Relaxed crystal structures

Y5Re2O12 (C2/m), relaxed in r2SCAN:
{"group": "C2/m", "cell": {"a": 12.398, "b": 5.617, "c": 7.503, "beta": 107.91}, "sites": [["Y", "2a", 0, 0, 0], ["Y", "4i", 0.304, 0, 0.1416], ["Y", "4i", 0.3144, 0, 0.6745], ["Re", "4h", 0, 0.2129, 0.5], ["O", "4i", 0.0006, 0, 0.2942], ["O", "4i", 0.4988, 0, 0.324], ["O", "8j", 0.1541, 0.2518, 0.0742], ["O", "8j", 0.164, 0.2521, 0.583]]}

MnReO4 (P2/c), relaxed in r2SCAN:
{"group": "P2/c", "cell": {"a": 4.705, "b": 5.623, "c": 5.069, "beta": 92.85}, "sites": [["Mn", "2f", 0.5, 0.6724, 0.25], ["Re", "2e", 0, 0.1692, 0.25], ["O", "4g", 0.2103, 0.105, 0.9398], ["O", "4g", 0.2628, 0.3738, 0.3917]]}

MnReO4 (P-1), relaxed in r2SCAN:
{"group": "P-1", "cell": {"a": 4.71, "b": 5.568, "c": 4.905, "alpha": 91.19, "beta": 93.8, "gamma": 90.07}, "sites": [["Mn", "2i", 0.4869, 0.6473, 0.2624], ["Re", "2i", 0.0154, 0.1372, 0.2187], ["O", "2i", 0.2596, 0.1286, 0.9197], ["O", "2i", 0.8027, 0.1176, 0.5746], ["O", "2i", 0.2681, 0.3671, 0.3944], ["O", "2i", 0.7521, 0.3527, 0.0921]]}

YMn2ReO6 (P21), relaxed in r2SCAN:
{"group": "P2_1", "cell": {"a": 5.358, "b": 5.478, "c": 7.761, "beta": 90.74}, "sites": [["Y", "2a", 0.7272, 0.072, 0.001], ["Mn", "2a", 0.7211, 0.9882, 0.4988], ["Mn", "2a", 0.2341, 0.0178, 0.7386], ["Re", "2a", 0.7569, 0.5114, 0.7438], ["O", "2a", 0.8718, 0.4624, 0.9953], ["O", "2a", 0.6464, 0.6041, 0.506], ["O", "2a", 0.4579, 0.3101, 0.8166], ["O", "2a", 0.0765, 0.6601, 0.7008], ["O", "2a", 0.4411, 0.2896, 0.1829], ["O", "2a", 0.1119, 0.6807, 0.3034]]}

Cr2ReO6 (P42/mnm), relaxed in r2SCAN:
{"group": "P4_2/mnm", "cell": {"a": 4.517, "c": 9.011}, "sites": [["Re", "2a", 0, 0, 0], ["Cr", "4e", 0, 0, 0.3339], ["O", "4f", 0.2977, 0.2977, 0], ["O", "8j", 0.3067, 0.3067, 0.3358]]}

Cr2ReO6 (P-31m), relaxed in r2SCAN:
{"group": "P-31m", "cell": {"a": 4.845, "c": 4.348}, "sites": [["Re", "1a", 0, 0, 0], ["Cr", "2d", "1/3", "2/3", 0.5], ["O", "6k", 0.3241, 0, 0.2525]]}

Mn2ReO6 (P42/mnm), relaxed in r2SCAN:
{"group": "P4_2/mnm", "cell": {"a": 4.516, "c": 9.18}, "sites": [["Mn", "4e", 0, 0, 0.3346], ["Re", "2a", 0, 0, 0], ["O", "4f", 0.2925, 0.2925, 0], ["O", "8j", 0.3023, 0.3023, 0.3395]]}

V2ReO6 (P42/mnm), relaxed in r2SCAN:
{"group": "P4_2/mnm", "cell": {"a": 4.517, "c": 9.108}, "sites": [["Re", "2a", 0, 0, 0], ["V", "4e", 0, 0, 0.3343], ["O", "4f", 0.3014, 0.3014, 0], ["O", "8j", 0.3021, 0.3021, 0.335]]}

NiReO4 (C2/m), relaxed in r2SCAN:
{"group": "C2/m", "cell": {"a": 9.255, "b": 5.735, "c": 4.655, "beta": 92.65}, "sites": [["Re", "4g", 0, 0.2712, 0], ["Ni", "4i", 0.2392, 0, 0.5069], ["O", "8j", 0.1411, 0.2585, 0.288], ["O", "4i", 0.3882, 0, 0.2105], ["O", "4i", 0.0921, 0, 0.8165]]}
